Relaxed structures: Fm-3m Ag(100) on R-3m LaCuO2(01-12)

8 cells of Ag(100) on 3 of LaCuO2(01-12), with [011] along [01-1-1]; the film is strained by +4.9% and −0.4% in the plane and −3.0% along its normal. The learned potential PET-MAD placed the film on the substrate, for up to three pairs of terminations. DFT then relaxed up to 6 Å on each side of the interface, with the rest of the substrate held and the rest of the film rigid, and the same atoms of each slab alone.

The interface (Ag48Cu18La18O36), relaxed in r2SCAN+rVV10:
120
Lattice="0 6.0539 0 -11.4957 0 0 0 0 43.2" pbc="T T F"
O -11.492 4.649 7.44
O -7.66 4.649 7.44
O -3.828 4.649 7.44
La -9.576 5.849 7.924
La -5.744 5.849 7.924
La -1.912 5.849 7.924
Cu -11.489 2.964 8.016
Cu -7.657 2.964 8.016
Cu -3.825 2.964 8.016
O -11.491 1.242 8.52
O -7.659 1.242 8.52
O -3.827 1.242 8.52
O -9.575 5.856 10.274
O -5.743 5.856 10.274
O -1.911 5.856 10.274
La -7.663 1.182 10.918
La -3.832 1.182 10.918
La 0 1.182 10.918
Cu -9.576 4.185 10.944
Cu -5.744 4.185 10.944
Cu -1.912 4.185 10.944
O -9.579 2.508 11.589
O -5.747 2.508 11.589
O -1.915 2.508 11.589
O -7.664 1.064 13.352
O -3.832 1.064 13.352
O 0 1.064 13.352
La -9.58 2.416 14.009
La -5.748 2.416 14.009
La -1.916 2.416 14.009
Cu -7.664 5.443 14.009
Cu -3.832 5.443 14.009
Cu 0 5.443 14.009
O -7.664 3.768 14.667
O -3.832 3.768 14.667
O 0 3.768 14.667
O -9.58 2.276 16.441
O -5.748 2.276 16.441
O -1.916 2.276 16.441
Cu -9.58 0.602 17.098
Cu -5.748 0.602 17.098
Cu -1.916 0.602 17.098
La -7.664 3.629 17.098
La -3.832 3.629 17.098
La 0 3.629 17.098
O -9.58 4.981 17.756
O -5.748 4.981 17.756
O -1.916 4.981 17.756
O -7.672 3.504 19.53
O -3.825 3.505 19.53
O -0.001 3.519 19.533
Cu -7.659 1.829 20.143
Cu -3.84 1.83 20.142
Cu -0.001 1.843 20.144
La -5.749 4.817 20.214
La -9.579 4.862 20.187
La -1.919 4.864 20.186
O -7.642 0.174 20.814
O -3.858 0.174 20.812
O -0.001 0.179 20.8
O -5.751 4.848 22.64
O -9.561 4.879 22.599
O -1.938 4.881 22.596
La -7.664 0.208 23.199
La -3.836 0.209 23.197
La -0.003 0.187 23.192
Cu -9.582 3.245 23.345
Cu -1.919 3.245 23.335
Cu -5.751 3.265 23.541
O -9.594 1.486 23.689
O -1.908 1.486 23.677
O -5.75 1.491 23.928
Ag -10.082 4.516 25.888
Ag -1.496 4.517 25.882
Ag -10.053 1.591 25.966
Ag -1.518 1.589 25.961
Ag -7.212 4.512 25.986
Ag -4.37 4.513 25.978
Ag -7.192 1.625 26.09
Ag -4.389 1.625 26.077
Ag -0.041 0.026 27.821
Ag -8.67 0.021 27.887
Ag -2.909 0.022 27.878
Ag -0.042 3.053 27.903
Ag -5.788 0.014 27.951
Ag -8.679 3.074 27.978
Ag -5.787 3.097 28.046
Ag -2.9 3.072 27.969
Ag -10.114 1.531 29.897
Ag -7.239 1.535 29.92
Ag -4.337 1.535 29.919
Ag -1.466 1.531 29.895
Ag -10.118 4.595 29.891
Ag -7.245 4.6 29.932
Ag -4.331 4.6 29.93
Ag -1.463 4.595 29.888
Ag -8.663 0.039 31.874
Ag -5.789 0.039 31.874
Ag -2.915 0.039 31.874
Ag -0.041 0.039 31.874
Ag -8.663 3.066 31.874
Ag -5.789 3.066 31.874
Ag -2.915 3.066 31.874
Ag -0.041 3.066 31.874
Ag -10.103 1.551 33.861
Ag -7.229 1.551 33.861
Ag -4.355 1.551 33.861
Ag -1.482 1.551 33.861
Ag -10.103 4.578 33.861
Ag -7.229 4.578 33.861
Ag -4.355 4.578 33.861
Ag -1.482 4.578 33.861
Ag -8.667 0.039 35.799
Ag -5.793 0.039 35.799
Ag -2.919 0.039 35.799
Ag -0.046 0.039 35.799
Ag -8.667 3.066 35.799
Ag -5.793 3.066 35.799
Ag -2.919 3.066 35.799
Ag -0.046 3.066 35.799

The strained slab of Fm-3m Ag(100) alone (Ag48), relaxed in r2SCAN+rVV10:
48
Lattice="0 6.0539 0 -11.4957 0 0 0 0 23.04" pbc="T T F"
Ag -10.103 1.572 6.608
Ag -7.229 1.572 6.608
Ag -4.355 1.572 6.608
Ag -1.481 1.572 6.608
Ag -10.103 4.599 6.608
Ag -7.229 4.599 6.608
Ag -4.355 4.599 6.608
Ag -1.481 4.599 6.608
Ag -8.665 0.058 8.547
Ag -5.791 0.058 8.547
Ag -2.917 0.058 8.547
Ag -0.043 0.058 8.547
Ag -8.665 3.085 8.547
Ag -5.791 3.085 8.547
Ag -2.917 3.085 8.547
Ag -0.043 3.085 8.547
Ag -10.1 1.57 10.534
Ag -7.227 1.57 10.534
Ag -4.353 1.57 10.534
Ag -1.479 1.57 10.534
Ag -10.1 4.597 10.534
Ag -7.227 4.597 10.534
Ag -4.353 4.597 10.534
Ag -1.479 4.597 10.534
Ag -8.662 0.057 12.506
Ag -5.788 0.057 12.506
Ag -2.914 0.057 12.506
Ag -0.04 0.057 12.506
Ag -8.662 3.084 12.506
Ag -5.788 3.084 12.506
Ag -2.914 3.084 12.506
Ag -0.04 3.084 12.506
Ag -10.102 1.569 14.493
Ag -7.228 1.569 14.493
Ag -4.354 1.569 14.493
Ag -1.48 1.569 14.493
Ag -10.102 4.596 14.493
Ag -7.228 4.596 14.493
Ag -4.354 4.596 14.493
Ag -1.48 4.596 14.493
Ag -8.666 0.057 16.431
Ag -5.792 0.057 16.431
Ag -2.918 0.057 16.431
Ag -0.045 0.057 16.431
Ag -8.666 3.084 16.431
Ag -5.792 3.084 16.431
Ag -2.918 3.084 16.431
Ag -0.045 3.084 16.431
